Relaxed structures: P4/mmm FePd(001) on Fm-3m NbC(100)

5 cells of FePd(001) on 4 of NbC(100), with [2-10] along [011]; the film is strained by +4.8% and +4.8% in the plane and −5.3% along its normal. The learned potential PET-MAD placed the film on the substrate, for up to three pairs of terminations. DFT then relaxed up to 6 Å on each side of the interface, with the rest of the substrate held and the rest of the film rigid, and the same atoms of each slab alone.

The interface (24 C, 20 Fe, 24 Nb and 20 Pd atoms), relaxed in r2SCAN+rVV10:
88
Lattice="6.3287 0 0 0 6.3287 0 0 0 40.32" pbc="T T F"
C 0.004 0 7.363
C 3.168 0 7.363
C 0.004 3.164 7.363
C 3.168 3.164 7.363
Nb 1.586 1.584 7.58
Nb 4.75 1.584 7.58
Nb 1.586 4.749 7.58
Nb 4.75 4.749 7.58
C 1.584 1.581 9.645
C 4.748 1.581 9.645
C 1.584 4.746 9.645
C 4.748 4.746 9.645
Nb 0.002 0 9.7
Nb 3.166 0 9.7
Nb 0.002 3.164 9.7
Nb 3.166 3.164 9.7
C 0 0 11.898
C 3.164 0 11.898
Nb 1.582 1.582 11.898
Nb 4.747 1.582 11.898
C 0 3.164 11.898
C 3.164 3.164 11.898
Nb 1.582 4.747 11.898
Nb 4.747 4.747 11.898
C 1.582 1.582 14.116
C 4.747 1.583 14.136
C 1.583 4.747 14.136
C 4.747 4.746 14.14
Nb 3.168 0.002 14.159
Nb 3.164 3.171 14.158
Nb 6.321 3.159 14.158
Nb 0.006 6.325 14.159
C 0.001 -0.001 16.363
C 3.166 0 16.362
Nb 1.581 1.581 16.353
Nb 4.748 1.583 16.351
C 0 3.164 16.361
C 3.165 3.165 16.361
Nb 1.583 4.746 16.351
Nb 4.748 4.747 16.378
Nb 3.212 0.063 18.487
Nb 6.283 3.101 18.487
Nb 3.103 3.211 18.486
Nb 0.064 6.282 18.489
C 1.583 1.583 18.619
C 4.747 1.582 18.878
C 1.583 4.747 18.878
C 4.749 4.746 18.861
Fe 1.588 1.608 20.566
Fe 5.119 0.365 20.666
Fe 4.372 2.808 20.667
Fe 0.353 4.372 20.668
Fe 2.795 5.12 20.666
Pd 3.409 0.928 22.411
Pd 6.075 2.252 22.422
Pd 2.24 3.421 22.424
Pd 0.916 6.09 22.407
Pd 4.742 4.753 22.459
Fe 5.338 0.363 24.147
Fe 4.148 2.812 24.149
Fe 0.356 4.166 24.147
Fe 2.802 5.354 24.148
Fe 1.583 1.59 24.202
Pd 3.479 0.959 25.914
Pd 6.01 2.225 25.914
Pd 2.213 3.491 25.914
Pd 4.745 4.757 25.914
Pd 0.947 6.022 25.914
Fe 5.378 0.327 27.676
Fe 1.58 1.592 27.676
Fe 4.112 2.858 27.676
Fe 0.315 4.124 27.676
Fe 2.846 5.389 27.676
Pd 3.479 0.959 29.438
Pd 6.01 2.225 29.438
Pd 2.213 3.491 29.438
Pd 4.745 4.757 29.438
Pd 0.947 6.022 29.438
Fe 5.378 0.327 31.199
Fe 1.58 1.592 31.199
Fe 4.112 2.858 31.199
Fe 0.315 4.124 31.199
Fe 2.846 5.389 31.199
Pd 3.479 0.959 32.961
Pd 6.01 2.225 32.961
Pd 2.213 3.491 32.961
Pd 4.745 4.757 32.961
Pd 0.947 6.022 32.961

The strained slab of P4/mmm FePd(001) alone (20 Fe and 20 Pd atoms), relaxed in r2SCAN+rVV10:
40
Lattice="6.3287 0 0 0 6.3287 0 0 0 25.6" pbc="T T F"
Fe 5.382 0.319 6.659
Fe 1.585 1.585 6.659
Fe 4.117 2.851 6.659
Fe 0.319 4.117 6.659
Fe 2.851 5.382 6.659
Pd 3.484 0.952 8.387
Pd 6.015 2.218 8.387
Pd 2.218 3.484 8.387
Pd 4.75 4.749 8.387
Pd 0.952 6.015 8.387
Fe 5.383 0.319 10.163
Fe 1.585 1.585 10.163
Fe 4.117 2.851 10.163
Fe 0.32 4.116 10.163
Fe 2.851 5.382 10.163
Pd 3.484 0.952 11.919
Pd 6.015 2.218 11.919
Pd 2.218 3.484 11.919
Pd 4.75 4.749 11.919
Pd 0.952 6.015 11.919
Fe 5.382 0.319 13.681
Fe 1.585 1.585 13.681
Fe 4.117 2.851 13.681
Fe 0.32 4.117 13.681
Fe 2.851 5.382 13.681
Pd 3.484 0.952 15.443
Pd 6.015 2.218 15.443
Pd 2.218 3.484 15.443
Pd 4.75 4.749 15.443
Pd 0.952 6.015 15.443
Fe 5.382 0.319 17.205
Fe 1.585 1.585 17.205
Fe 4.117 2.851 17.205
Fe 0.32 4.117 17.205
Fe 2.851 5.382 17.205
Pd 3.484 0.952 18.967
Pd 6.015 2.218 18.967
Pd 2.218 3.484 18.967
Pd 4.75 4.749 18.967
Pd 0.952 6.015 18.967
